Relaxed surfaces of AsSc4C2 (R-3m)

Miller indices refer to the conventional cell with roughly a = 3.4 Å, c = 34.8 Å. A slab's termination, or an adsorbate's site, needn't be the most stable one. Unless it was free, the lattice is the bulk crystal's, which may come from another functional.

A (0001) slab (1 As, 2 C and 4 Sc atoms, net moment 0.2 μB), relaxed in r2SCAN:
7
Lattice="3.4154 0 0 -1.7077 2.9578 0 0 0 23.5461" pbc="T T F"
Sc 0 0 7.573
C 1.708 0.986 8.562
Sc 0 1.972 9.983
As 0 0 11.773
Sc 1.708 0.986 13.563
C 0 1.972 14.984
Sc 0 0 15.973

A (01-18) slab (5 As, 10 C and 20 Sc atoms, net moment 3.1 μB), relaxed in r2SCAN:
35
Lattice="3.4154 0 0 0 14.2398 0 0 0 25.208" pbc="T T F"
As 1.708 6.301 7.192
Sc 0 4.06 7.508
C 1.708 2.458 7.69
Sc 0 1.027 7.79
Sc 0 11.358 7.821
Sc 0 8.328 7.876
C 1.708 10.017 7.96
C 0 0.705 10.025
Sc 1.708 2.405 9.957
As 0 4.521 10.074
Sc 1.708 9.686 10.139
Sc 1.708 6.565 10.202
C 0 8.206 10.213
Sc 1.708 13.503 10.262
Sc 0 0.681 12.452
Sc 0 7.96 12.476
C 1.708 13.256 12.514
As 1.708 2.772 12.604
C 1.708 6.527 12.694
Sc 0 11.823 12.732
Sc 0 4.862 12.756
Sc 1.708 6.28 14.946
C 0 11.577 14.995
Sc 1.708 13.218 15.005
As 0 1.022 15.134
Sc 1.708 10.097 15.069
C 0 4.838 15.183
Sc 1.708 3.138 15.251
C 1.708 9.766 17.248
Sc 0 11.455 17.332
Sc 0 4.516 17.418
Sc 0 8.425 17.387
C 1.708 3.085 17.518
Sc 0 1.484 17.7
As 1.708 13.482 18.016

A (01-15) slab (4 As, 8 C and 16 Sc atoms, net moment 0.6 μB), relaxed in r2SCAN:
28
Lattice="3.4154 0 0 1.7077 12.8399 0 0 0 25.236" pbc="T T F"
Sc 3.415 4.074 7.791
As 3.415 11.858 8.007
C 1.708 2.797 8.091
Sc 3.415 1.107 8.328
Sc 1.708 9.731 8.739
C 3.415 8.217 9.231
Sc 1.708 6.82 9.606
Sc 1.708 2.873 10.308
C 3.415 1.448 10.635
Sc 3.415 12.666 10.951
As 1.708 10.645 11.175
Sc 3.415 8.576 11.483
C 1.708 6.91 11.873
Sc 3.415 5.554 12.323
Sc 3.415 1.608 12.913
C 1.708 0.252 13.363
Sc 1.708 11.425 13.753
As 3.415 9.356 14.061
Sc 1.708 7.335 14.285
C 3.415 5.714 14.601
Sc 1.708 4.289 14.928
Sc 1.708 0.342 15.63
C 1.708 11.785 16.005
Sc 3.415 10.271 16.497
Sc 3.415 6.054 16.908
C 1.708 4.365 17.145
As 1.708 8.144 17.229
Sc 3.415 3.088 17.445

A (0 1 -1 11) slab (5 As, 10 C and 20 Sc atoms, net moment 1.4 μB), relaxed in r2SCAN:
35
Lattice="3.4154 0 0 1.7077 16.068 0 0 0 25.1006" pbc="T T F"
Sc 1.708 7.272 7.544
C 3.415 8.643 7.631
Sc 1.708 10.296 7.706
As 3.415 12.517 7.708
Sc 1.708 14.426 8.685
C 3.415 16.06 9.037
Sc 3.415 1.349 9.139
C 1.708 6.523 9.656
Sc 3.415 5.071 9.76
Sc 3.415 8.236 9.898
As 1.708 10.302 10.291
Sc 3.415 12.31 10.699
C 1.708 13.914 10.975
Sc 3.415 15.406 11.141
Sc 1.708 3.02 11.932
C 3.415 4.501 11.915
Sc 1.708 6.14 12.131
As 3.415 8.179 12.55
Sc 1.708 10.219 12.97
C 3.415 11.858 13.186
Sc 1.708 13.339 13.169
Sc 3.415 0.953 13.959
C 1.708 2.445 14.125
Sc 3.415 4.049 14.402
As 1.708 6.056 14.81
Sc 3.415 8.123 15.203
Sc 3.415 11.287 15.341
C 1.708 9.835 15.444
Sc 3.415 15.009 15.962
C 3.415 0.299 16.063
Sc 1.708 1.932 16.416
As 3.415 3.841 17.393
Sc 1.708 6.063 17.394
C 3.415 7.715 17.469
Sc 1.708 9.086 17.557

A (10-14) slab (4 As, 8 C and 16 Sc atoms, net moment 0.7 μB), relaxed in r2SCAN:
28
Lattice="3.4154 0 0 0 12.4946 0 0 0 26.0488" pbc="T T F"
Sc 0 2.739 7.47
Sc 0 9.956 7.792
As 0 0.016 8.201
C 1.708 3.174 8.71
C 1.708 9.233 8.949
Sc 0 2.2 10.176
Sc 1.708 4.829 10.213
Sc 0 8.423 10.317
Sc 1.708 11.081 10.32
C 0 4.177 11.492
As 1.708 0.863 11.599
C 0 10.128 11.711
Sc 1.708 3.26 12.905
Sc 0 5.893 13.002
Sc 1.708 9.402 13.047
Sc 0 12.035 13.144
C 1.708 5.168 14.338
As 0 1.938 14.449
C 1.708 11.119 14.557
Sc 0 4.214 15.729
Sc 1.708 6.873 15.732
Sc 0 10.466 15.836
Sc 1.708 0.601 15.872
C 0 6.062 17.1
C 0 12.121 17.339
As 1.708 2.785 17.848
Sc 1.708 5.339 18.257
Sc 1.708 0.062 18.579

A (01-12) slab (6 As, 12 C and 24 Sc atoms, net moment 0.2 μB), relaxed in r2SCAN:
42
Lattice="3.4154 0 0 0 12.0187 0 0 0 33.9055" pbc="T T F"
Sc 0 4.918 8.374
C 1.708 3.695 8.74
Sc 0 2.014 9.216
As 1.708 11.93 9.285
Sc 0 10.01 10.371
Sc 1.708 4.014 10.935
C 1.708 8.568 11.041
C 0 2.642 11.424
Sc 0 7.193 11.528
Sc 1.708 1.107 12.023
As 0 11.219 12.72
Sc 1.708 9.204 13.179
Sc 0 3.265 13.58
C 0 7.653 13.815
C 1.708 2.012 14.312
Sc 1.708 6.337 14.461
Sc 0 0.569 15.047
As 1.708 10.52 15.75
Sc 0 8.415 15.946
Sc 1.708 2.831 16.398
C 1.708 6.994 16.69
C 0 1.628 17.216
Sc 0 5.791 17.507
Sc 1.708 0.207 17.96
As 0 10.12 18.156
Sc 1.708 8.053 18.858
Sc 0 2.285 19.445
C 0 6.61 19.594
C 1.708 0.969 20.09
Sc 1.708 5.357 20.325
Sc 0 11.437 20.726
As 1.708 9.422 21.186
Sc 0 7.514 21.883
Sc 1.708 1.429 22.377
C 1.708 5.979 22.482
C 0 0.054 22.865
Sc 0 4.608 22.97
Sc 1.708 10.63 23.535
As 0 8.71 24.621
Sc 1.708 6.607 24.689
C 0 4.927 25.165
Sc 1.708 3.703 25.531

A (11-29) slab (7 As, 14 C and 28 Sc atoms, net moment 1.1 μB), relaxed in r2SCAN:
49
Lattice="5.9156 0 0 -0.9859 12.9154 0 0 0 25.9374" pbc="T T F"
Sc -0.029 12.826 7.636
As -0.293 10.2 7.89
C 5.073 0.835 8.269
Sc 1.823 5.559 8.287
Sc 3.299 1.965 8.686
C 0.026 6.453 8.811
Sc 4.323 7.916 8.948
As 1.889 9.592 9.083
Sc 3.134 11.97 9.088
C 2.119 0.317 9.477
Sc 4.913 4.929 9.809
Sc 0.131 1.316 10.136
C 2.952 6.006 10.077
Sc 1.078 7.305 10.586
Sc 0.078 11.226 10.559
C 4.018 12.437 11.113
Sc 1.949 4.337 11.286
As 4.898 8.912 11.25
Sc 3.059 0.548 11.616
C -0.017 5.296 11.805
Sc 2.974 10.51 12.136
Sc 3.977 6.588 12.257
C 1.031 11.735 12.61
Sc 4.885 3.601 12.82
As 1.972 8.174 12.969
Sc -0.941 12.747 13.118
C 2.913 4.613 13.328
Sc -0.033 9.759 13.681
Sc 0.969 5.837 13.801
C 3.961 11.052 14.132
Sc 1.871 2.884 14.322
As 4.962 7.435 14.687
Sc 1.994 12.011 14.651
C -0.074 3.911 14.824
Sc 3.865 5.121 15.378
Sc 2.866 9.043 15.352
Sc 4.798 2.117 15.802
C 0.991 10.341 15.86
Sc 4.946 11.419 16.128
C 2.811 3.115 16.46
Sc 0.809 4.377 16.849
As 2.054 6.755 16.855
Sc -0.38 8.431 16.989
C 3.917 9.894 17.126
Sc 1.63 1.467 17.251
C -0.143 2.597 17.668
Sc 2.121 10.788 17.651
As 4.237 6.147 18.047
Sc 3.973 3.521 18.302

A (11-26) slab (7 As, 14 C and 28 Sc atoms, net moment 1.7 μB), relaxed in r2SCAN with the first 18 atoms held:
49
Lattice="5.9156 0 0 1.9719 12.338 0 0 0 25.9424" pbc="T T F"
Sc 4.93 6.766 11.176
Sc 3.944 0.876 11.256
C 2.958 7.825 11.481
C 1.972 2.149 11.623
Sc 6.902 9.099 11.848
Sc 5.916 3.209 11.929
As 4.93 10.92 12.373
Sc 1.972 6.293 12.817
Sc 0.986 0.403 12.897
C 5.916 7.352 13.122
C 4.93 1.677 13.264
Sc 3.944 8.626 13.489
Sc 2.958 2.736 13.57
As 1.972 10.447 14.014
Sc 4.93 5.82 14.458
Sc 5.916 12.268 14.538
C 2.958 6.88 14.763
C 1.972 1.204 14.905
As 6.912 12.311 7.145
Sc 3.67 2.104 8.044
Sc 4.777 7.691 8.027
C 2.996 8.648 8.459
C 1.872 3.149 8.646
Sc 7.196 10.059 8.58
As 4.963 11.94 8.627
Sc 6.016 4.245 8.882
Sc 0.912 1.357 9.471
Sc 1.976 7.206 9.586
C 5.919 8.345 9.762
C 4.888 2.695 9.917
Sc 4.025 9.657 10.133
Sc 2.901 3.75 10.398
As 2.041 11.424 10.682
Sc 5.929 2.212 15.227
Sc 6.926 8.218 15.206
As 4.896 9.929 15.749
Sc 1.964 5.279 15.988
Sc 2.907 11.633 16.276
C 5.91 6.382 16.517
C 4.941 0.634 16.646
Sc 2.965 1.798 16.801
Sc 3.892 7.676 16.766
Sc 4.767 4.822 17.523
C 2.978 5.921 17.756
Sc 5.745 11.319 17.752
C 1.995 0.325 17.948
As 1.852 9.409 17.859
Sc 1.228 6.97 18.329
Sc 6.123 1.317 18.353

A (11-29) slab (7 As, 14 C and 28 Sc atoms, net moment 3.7 μB), relaxed in r2SCAN with the first 18 atoms held:
49
Lattice="5.9156 0 0 -0.9859 12.9154 0 0 0 26.1675" pbc="T T F"
C 0 2.508 11.023
Sc 3.944 3.725 11.548
Sc 2.958 7.881 11.484
C 0.986 9.098 12.01
Sc 4.93 0.818 12.153
As 1.972 5.464 12.3
Sc 4.93 10.11 12.447
C 2.958 1.831 12.59
Sc 0.986 3.047 13.116
Sc 0 7.204 13.052
C 3.944 8.421 13.577
Sc 1.972 0.141 13.72
As 4.93 4.787 13.868
Sc 1.972 9.433 14.015
C 0 1.153 14.158
Sc 2.958 6.526 14.619
Sc 3.944 2.37 14.683
C 0.986 7.743 15.145
As 3.849 7.458 7.182
Sc 1.744 2.873 7.559
C -0.002 3.736 8.124
Sc 4.193 5.121 8.419
Sc 2.721 9.474 8.467
As 1.962 6.932 8.695
Sc 4.926 2.16 9.082
C 0.933 10.44 9.177
C 2.925 3.212 9.348
Sc -0.801 11.533 9.515
Sc -0.045 8.586 9.803
Sc 1.04 4.524 9.93
C 3.937 9.856 10.369
Sc 1.931 1.532 10.588
As 4.967 6.183 10.677
Sc 1.955 10.849 11.009
Sc 3.9 12.311 15.179
As 1.972 4.054 15.526
Sc 4.977 8.708 15.579
C 2.918 0.428 15.839
Sc 0.912 1.7 16.236
Sc -0.02 5.67 16.247
Sc 0.738 11.675 16.696
C 3.992 7.006 16.822
C 4.904 12.779 17.013
Sc 1.986 8.098 17.081
As 4.828 3.3 17.547
Sc 4.142 0.833 17.692
Sc 2.835 5.186 17.688
C 1.056 6.475 18.047
Sc 5.221 7.399 18.579

A (11-23) slab (7 As, 14 C and 28 Sc atoms, net moment 0.1 μB), relaxed in r2SCAN with the first 18 atoms held:
49
Lattice="5.9156 0 0 -0.9859 11.9782 0 0 0 26.4615" pbc="T T F"
Sc 3.944 1.389 11.101
C 1.972 2.701 11.29
Sc 0 3.792 11.447
Sc 1.972 6.969 11.904
C 0 8.06 12.062
Sc 3.944 9.372 12.251
As 1.972 11.248 12.521
Sc 0.986 1.145 12.791
C 4.93 2.457 12.98
Sc 2.958 3.549 13.137
Sc 4.93 6.725 13.595
C 2.958 7.817 13.752
Sc 0.986 9.129 13.941
As 4.93 11.004 14.211
Sc 3.944 0.902 14.481
C 1.972 2.214 14.67
Sc 0 3.305 14.827
Sc 1.972 6.482 15.285
As 3.968 11.926 7.162
Sc 3.676 2.16 7.765
C 1.867 3.324 8.172
Sc 0.109 4.428 8.327
Sc 1.88 7.436 8.685
As 1.992 11.762 8.666
C 0.08 8.454 8.916
Sc 4.256 9.889 8.878
Sc 0.905 1.619 9.239
C 4.895 3.022 9.512
Sc 2.888 4.114 9.878
Sc 4.972 7.201 10.267
C 2.983 8.355 10.299
Sc 1.088 9.704 10.46
As -0.905 11.523 10.77
C 0.004 7.627 15.439
Sc 3.963 8.984 15.682
As 1.935 10.744 16.004
Sc 0.933 0.537 16.275
C 4.929 1.9 16.455
Sc 2.94 3.087 16.464
Sc 4.936 6.185 16.847
C 2.948 7.341 17.257
Sc 0.929 8.666 17.314
Sc 3.771 0.421 17.783
C 1.973 1.781 17.826
Sc 0.167 2.818 18.043
As 4.826 10.527 18.155
Sc 1.802 5.939 18.42
C 0.019 7.036 18.561
Sc 4.173 8.194 18.94
